Relaxed structures from a DFT study of gaseous Hguan; name: N,N'-diisopropyl-N'',N''-dimethylguanidine

They can include metastable forms and fragments. An ion may have rearranged or come apart. Learned potentials proposed many of the starting structures.

The neutral form of the molecule with SMILES CC(C)N=C(NC(C)C)N(C)C (9 C, 21 H and 3 N atoms, singlet), relaxed in ωB97X-D3(BJ):
33
pbc="F F F"
C 2.846 -1.051 -0.565
C 1.983 -0.629 0.629
C 2.837 -0.409 1.877
N 1.278 0.608 0.327
C 0.121 0.584 -0.212
N -0.543 -0.544 -0.714
C -1.915 -0.83 -0.265
C -1.99 -1.037 1.249
C -2.43 -2.04 -1.039
N -0.615 1.766 -0.336
C -1.193 2.071 -1.639
C -0.05 2.933 0.319
H 3.556 -0.247 -0.812
H 3.418 -1.967 -0.342
H 2.232 -1.237 -1.462
H 1.273 -1.452 0.857
H 3.384 -1.325 2.152
H 2.206 -0.109 2.728
H 3.566 0.397 1.696
H 0.039 -1.367 -0.663
H -2.534 0.041 -0.525
H -3.031 -1.196 1.575
H -1.4 -1.919 1.551
H -1.594 -0.159 1.781
H -2.396 -1.856 -2.123
H -1.816 -2.932 -0.823
H -3.467 -2.274 -0.754
H -2.063 2.736 -1.516
H -0.46 2.578 -2.296
H -1.517 1.151 -2.14
H 0.24 2.681 1.346
H -0.814 3.726 0.339
H 0.849 3.311 -0.2

The cation of the molecule with SMILES CC(C)N=C(NC(C)C)N(C)C (9 C, 21 H and 3 N atoms, charge +1, doublet), relaxed in ωB97X-D3(BJ):
33
pbc="F F F"
C -2.476 -1.926 1.125
C -1.578 -1.112 0.194
C -2.312 0.022 -0.523
N -0.382 -0.713 0.923
C 0.312 0.414 0.538
N 1.266 0.3 -0.377
C 1.645 -0.954 -1.067
C 1.063 -0.986 -2.478
C 3.166 -1.068 -1.054
N 0.072 1.562 1.16
C 0.846 2.759 0.836
C -0.91 1.658 2.244
H -1.908 -2.73 1.613
H -3.303 -2.373 0.554
H -2.91 -1.282 1.906
H -1.178 -1.81 -0.575
H -2.752 0.727 0.198
H -1.654 0.579 -1.207
H -3.136 -0.396 -1.12
H 1.835 1.11 -0.575
H 1.222 -1.772 -0.464
H 1.329 -1.931 -2.974
H -0.033 -0.899 -2.47
H 1.468 -0.16 -3.086
H 3.559 -1.069 -0.027
H 3.477 -2.002 -1.543
H 3.627 -0.235 -1.611
H 0.433 3.604 1.399
H 0.77 2.997 -0.236
H 1.904 2.638 1.122
H -0.423 2.075 3.137
H -1.295 0.662 2.491
H -1.744 2.311 1.945

The neutral form of the molecule with SMILES CC(C)N=C([NH])N(C)C (6 C, 14 H and 3 N atoms, doublet), relaxed in ωB97X-D3(BJ):
23
pbc="F F F"
C 2.315 0.299 -1.246
C 1.798 -0.347 0.05
C 2.719 -0.051 1.233
N 0.491 0.208 0.329
C -0.595 -0.417 -0.255
N -0.441 -1.506 -0.944
N -1.801 0.242 -0.057
C -3.006 -0.381 -0.56
C -1.98 1.171 1.048
H 2.344 1.396 -1.148
H 1.667 0.032 -2.093
H 3.334 -0.06 -1.457
H 1.725 -1.433 -0.122
H 3.725 -0.461 1.048
H 2.807 1.035 1.394
H 2.328 -0.503 2.157
H -1.327 -1.872 -1.279
H -3.255 -1.323 -0.031
H -3.847 0.314 -0.433
H -2.916 -0.599 -1.636
H -1.026 1.652 1.283
H -2.71 1.944 0.761
H -2.352 0.661 1.958

The cation of the molecule with SMILES CC(C)N=C([NH])N(C)C (6 C, 14 H and 3 N atoms, charge +1, singlet), relaxed in ωB97X-D3(BJ):
23
pbc="F F F"
C 1.548 0.28 -0.911
C 1.098 -1.471 0.72
C 2.514 -1.828 0.936
N 0.666 -0.549 -0.063
C -0.804 -0.436 -0.244
N -1.382 -1.548 -0.4
N -1.25 0.849 -0.302
C -2.626 1.045 -0.75
C -0.75 1.871 0.619
H 0.92 0.968 -1.485
H 2.096 -0.377 -1.6
H 2.251 0.85 -0.29
H 0.316 -2.042 1.233
H 2.656 -2.855 0.552
H 3.235 -1.157 0.457
H 2.707 -1.884 2.02
H -2.394 -1.472 -0.452
H -3.357 0.775 0.033
H -2.762 2.105 -1.005
H -2.815 0.446 -1.651
H 0.262 1.633 0.969
H -0.722 2.845 0.11
H -1.405 1.952 1.504

The anion of the molecule with SMILES CC(C)N=C([NH])N(C)C (6 C, 14 H and 3 N atoms, charge -1, singlet), relaxed in ωB97X-D3(BJ):
23
pbc="F F F"
C 2.322 -1.384 0.998
C 1.634 -0.528 -0.072
C 2.5 0.706 -0.393
N 0.321 -0.166 0.391
C -0.559 0.205 -0.536
N -0.48 0.255 -1.86
N -1.816 0.644 0.002
C -2.144 0.234 1.345
C -2.948 0.639 -0.892
H 1.725 -2.288 1.199
H 3.341 -1.689 0.694
H 2.391 -0.814 1.941
H 1.592 -1.149 -1
H 3.498 0.428 -0.784
H 2.638 1.305 0.524
H 1.996 1.342 -1.138
H 0.452 -0.028 -2.14
H -1.26 0.339 1.985
H -2.967 0.864 1.73
H -2.474 -0.83 1.402
H -2.639 1.023 -1.872
H -3.368 -0.381 -1.05
H -3.752 1.274 -0.474

The neutral form of the molecule with SMILES C[CH]N=C(NC(C)C)N(C)C (8 C, 18 H and 3 N atoms, doublet), relaxed in ωB97X-D3(BJ):
29
pbc="F F F"
C 2.861 -2.45 0.914
C 1.606 -1.647 0.785
N 1.626 -0.458 0.17
C 0.579 0.324 0.09
N -0.611 0.158 0.805
C -1.876 0.028 0.064
C -3.026 -0.005 1.066
C -1.876 -1.192 -0.86
N 0.601 1.421 -0.764
C 0.101 2.697 -0.27
C 1.754 1.547 -1.636
H 3.17 -2.568 1.971
H 3.68 -1.953 0.374
H 2.739 -3.471 0.508
H 0.673 -2.08 1.182
H -0.515 -0.556 1.513
H -1.977 0.931 -0.558
H -3.995 -0.073 0.548
H -2.939 -0.884 1.728
H -3.025 0.898 1.694
H -1.022 -1.153 -1.553
H -2.802 -1.237 -1.457
H -1.8 -2.123 -0.274
H 0.899 3.269 0.243
H -0.714 2.535 0.444
H -0.273 3.302 -1.111
H 2.66 1.867 -1.089
H 1.526 2.292 -2.414
H 1.973 0.583 -2.111

The cation of the molecule with SMILES C[CH]N=C(NC(C)C)N(C)C (8 C, 18 H and 3 N atoms, charge +1, singlet), relaxed in ωB97X-D3(BJ):
29
pbc="F F F"
C 2.566 1.563 1.751
C 1.729 1.002 0.657
N 1.067 -0.076 0.796
C 0.285 -0.592 -0.215
N -1.007 -0.287 -0.232
C -1.684 0.631 0.713
C -3.084 0.088 0.975
C -1.699 2.056 0.165
N 0.807 -1.453 -1.081
C -0.033 -2.056 -2.116
C 2.204 -1.894 -1
H 2.527 0.931 2.648
H 2.219 2.581 1.993
H 3.608 1.662 1.404
H 1.703 1.561 -0.296
H -1.597 -0.75 -0.905
H -1.102 0.594 1.645
H -3.048 -0.93 1.392
H -3.608 0.734 1.693
H -3.682 0.072 0.048
H -0.681 2.436 -0.007
H -2.196 2.729 0.88
H -2.249 2.104 -0.788
H 0.607 -2.628 -2.798
H -0.774 -2.744 -1.676
H -0.545 -1.281 -2.707
H 2.808 -1.413 -1.785
H 2.238 -2.983 -1.138
H 2.621 -1.656 -0.016

The anion of the molecule with SMILES C[CH]N=C(NC(C)C)N(C)C (8 C, 18 H and 3 N atoms, charge -1, singlet), relaxed in ωB97X-D3(BJ):
29
pbc="F F F"
C 3.155 -1.502 1.113
C 1.698 -1.111 1.026
N 1.403 0.094 0.503
C 0.233 0.518 0.143
N -0.985 -0.146 0.5
C -1.754 -0.714 -0.605
C -3.094 -1.236 -0.086
C -0.99 -1.796 -1.38
N 0.019 1.895 -0.261
C -0.233 2.766 0.877
C 1.081 2.416 -1.094
H 3.312 -2.338 1.822
H 3.767 -0.654 1.472
H 3.613 -1.827 0.144
H 0.985 -1.948 0.91
H -0.759 -0.863 1.187
H -1.95 0.127 -1.294
H -3.713 -1.645 -0.903
H -2.932 -2.044 0.65
H -3.653 -0.43 0.417
H 0.016 -1.423 -1.63
H -1.512 -2.077 -2.313
H -0.87 -2.704 -0.764
H 0.67 2.895 1.516
H -1.031 2.321 1.492
H -0.567 3.766 0.538
H 2.052 2.498 -0.559
H 0.803 3.419 -1.469
H 1.237 1.743 -1.952

The neutral form of the molecule with SMILES C[C](C)N=C(NC(C)C)N(C)C (9 C, 20 H and 3 N atoms, doublet), relaxed in ωB97X-D3(BJ):
32
pbc="F F F"
C -3.346 -0.359 1.75
C -1.987 -0.558 1.141
C -1.37 -1.93 1.257
N -1.464 0.487 0.47
C -0.245 0.641 0.04
N 0.886 -0.059 0.462
C 1.882 -0.544 -0.504
C 1.3 -1.554 -1.495
C 3.065 -1.116 0.271
N 0.031 1.653 -0.89
C 1.039 2.637 -0.511
C -1.124 2.258 -1.53
H -4.091 -1.06 1.327
H -3.693 0.669 1.573
H -3.335 -0.54 2.841
H -2.155 -2.676 1.461
H -0.857 -2.229 0.33
H -0.641 -2.022 2.088
H 0.681 -0.729 1.185
H 2.23 0.328 -1.077
H 2.04 -1.815 -2.268
H 0.413 -1.137 -1.996
H 1.006 -2.485 -0.982
H 3.851 -1.465 -0.416
H 2.749 -1.979 0.883
H 3.496 -0.36 0.944
H 1.853 2.157 0.046
H 1.456 3.113 -1.413
H 0.606 3.429 0.133
H -1.805 1.477 -1.891
H -1.693 2.91 -0.843
H -0.776 2.857 -2.386

The cation of the molecule with SMILES C[C](C)N=C(NC(C)C)N(C)C (9 C, 20 H and 3 N atoms, charge +1, singlet), relaxed in ωB97X-D3(BJ):
32
pbc="F F F"
C -1.9 2.253 -1.527
C -1.369 1.271 -0.527
C -1.642 1.553 0.925
N -0.731 0.25 -0.956
C -0.192 -0.72 -0.151
N 1.117 -0.689 0.076
C 2.042 0.346 -0.437
C 2.157 1.509 0.545
C 3.385 -0.32 -0.717
N -0.943 -1.727 0.292
C -0.339 -2.806 1.073
C -2.377 -1.812 0.002
H -1.387 3.219 -1.395
H -2.971 2.437 -1.348
H -1.745 1.895 -2.552
H -1.096 0.885 1.605
H -1.39 2.598 1.163
H -2.724 1.444 1.109
H 1.535 -1.456 0.578
H 1.607 0.7 -1.383
H 2.838 2.275 0.143
H 2.559 1.169 1.512
H 1.182 1.986 0.724
H 4.091 0.417 -1.125
H 3.283 -1.137 -1.447
H 3.827 -0.723 0.21
H -1.131 -3.486 1.406
H 0.378 -3.382 0.465
H 0.165 -2.41 1.969
H -2.972 -1.477 0.866
H -2.63 -2.857 -0.223
H -2.622 -1.203 -0.875

The anion of the molecule with SMILES C[C](C)N=C(NC(C)C)N(C)C (9 C, 20 H and 3 N atoms, charge -1, singlet), relaxed in ωB97X-D3(BJ):
32
pbc="F F F"
C -1.745 1.982 2.33
C -1.19 1.544 0.984
C -2.165 1.966 -0.111
N -1.073 0.094 0.99
C -0.335 -0.44 0.102
N 0.371 0.319 -0.855
C 1.784 -0.012 -1.06
C 2.6 0.036 0.238
C 2.349 0.946 -2.109
N -0.107 -1.852 0.046
C -0.555 -2.449 -1.203
C -0.618 -2.571 1.196
H -1.104 1.65 3.166
H -1.816 3.084 2.393
H -2.775 1.574 2.532
H -1.823 1.701 -1.128
H -3.179 1.493 0.015
H -2.322 3.061 -0.097
H 0.264 1.278 -0.457
H 1.843 -1.038 -1.461
H 2.188 -0.673 0.971
H 2.548 1.045 0.68
H 3.659 -0.222 0.057
H 1.771 0.878 -3.044
H 2.286 1.987 -1.749
H 3.408 0.723 -2.328
H -0.19 -1.859 -2.054
H -1.665 -2.489 -1.27
H -0.165 -3.479 -1.29
H -0.232 -2.117 2.118
H -0.287 -3.622 1.134
H -1.724 -2.539 1.261

The neutral form of the molecule with SMILES C[CH]NC(=NC(C)C)N(C)C (8 C, 18 H and 3 N atoms, doublet), relaxed in ωB97X-D3(BJ):
29
pbc="F F F"
C -2.928 -1.752 1.174
C -2.286 -0.812 0.212
N -0.903 -0.674 0.276
C -0.125 0.271 -0.39
N 1.027 0.669 -0.008
C 1.577 0.227 1.266
C 2.479 1.331 1.816
C 2.358 -1.08 1.082
N -0.727 0.812 -1.533
C -0.061 1.987 -2.075
C -1.108 -0.139 -2.573
H -3.996 -1.876 0.939
H -2.861 -1.403 2.225
H -2.462 -2.753 1.138
H -2.824 0.025 -0.235
H -0.415 -1.239 0.95
H 0.77 0.054 2.009
H 3.299 1.533 1.109
H 1.91 2.263 1.949
H 2.914 1.044 2.788
H 2.805 -1.414 2.032
H 1.718 -1.891 0.699
H 3.167 -0.928 0.35
H -0.718 2.437 -2.835
H 0.122 2.714 -1.274
H 0.912 1.743 -2.537
H -1.628 -1.002 -2.139
H -0.224 -0.499 -3.135
H -1.793 0.353 -3.281

The cation of the molecule with SMILES C[CH]NC(=NC(C)C)N(C)C (8 C, 18 H and 3 N atoms, charge +1, singlet), relaxed in ωB97X-D3(BJ):
29
pbc="F F F"
C 3.128 -0.765 2.418
C 1.851 -0.606 1.695
N 1.688 0.168 0.689
C 0.416 0.255 -0.087
N -0.338 -0.73 0.081
C -1.715 -0.834 -0.41
C -1.793 -1.963 -1.435
C -2.608 -1.106 0.801
N 0.437 1.368 -0.889
C -0.284 1.379 -2.158
C 0.666 2.69 -0.304
H 3.934 -0.13 2.024
H 3.427 -1.826 2.363
H 2.963 -0.55 3.487
H 0.955 -1.175 1.977
H 2.466 0.723 0.34
H -2.043 0.109 -0.874
H -2.828 -2.081 -1.79
H -1.471 -2.913 -0.982
H -1.152 -1.768 -2.309
H -3.658 -1.195 0.483
H -2.314 -2.046 1.293
H -2.543 -0.289 1.536
H 0.28 2.003 -2.868
H -0.343 0.362 -2.563
H -1.3 1.796 -2.063
H 1.209 3.323 -1.021
H -0.289 3.182 -0.051
H 1.258 2.622 0.62

The anion of the molecule with SMILES C[CH]NC(=NC(C)C)N(C)C (8 C, 18 H and 3 N atoms, charge -1, singlet), relaxed in ωB97X-D3(BJ):
29
pbc="F F F"
C -2.764 -2.041 0.683
C -2.451 -0.598 0.327
N -0.979 -0.471 0.35
C -0.17 0.367 -0.351
N 1.029 0.747 0.009
C 1.525 0.385 1.317
C 2.519 1.457 1.779
C 2.206 -0.994 1.299
N -0.647 0.866 -1.571
C 0.236 1.761 -2.284
C -1.384 -0.05 -2.424
H -3.843 -2.164 0.895
H -2.218 -2.444 1.587
H -2.517 -2.744 -0.139
H -2.848 0.062 1.131
H -0.507 -0.867 1.156
H 0.708 0.35 2.073
H 3.349 1.532 1.056
H 2.023 2.44 1.823
H 2.937 1.226 2.775
H 2.596 -1.272 2.295
H 1.505 -1.777 0.971
H 3.046 -0.978 0.585
H -0.335 2.231 -3.103
H 0.618 2.538 -1.609
H 1.117 1.245 -2.718
H -2.151 -0.538 -1.789
H -0.712 -0.794 -2.906
H -1.889 0.525 -3.218
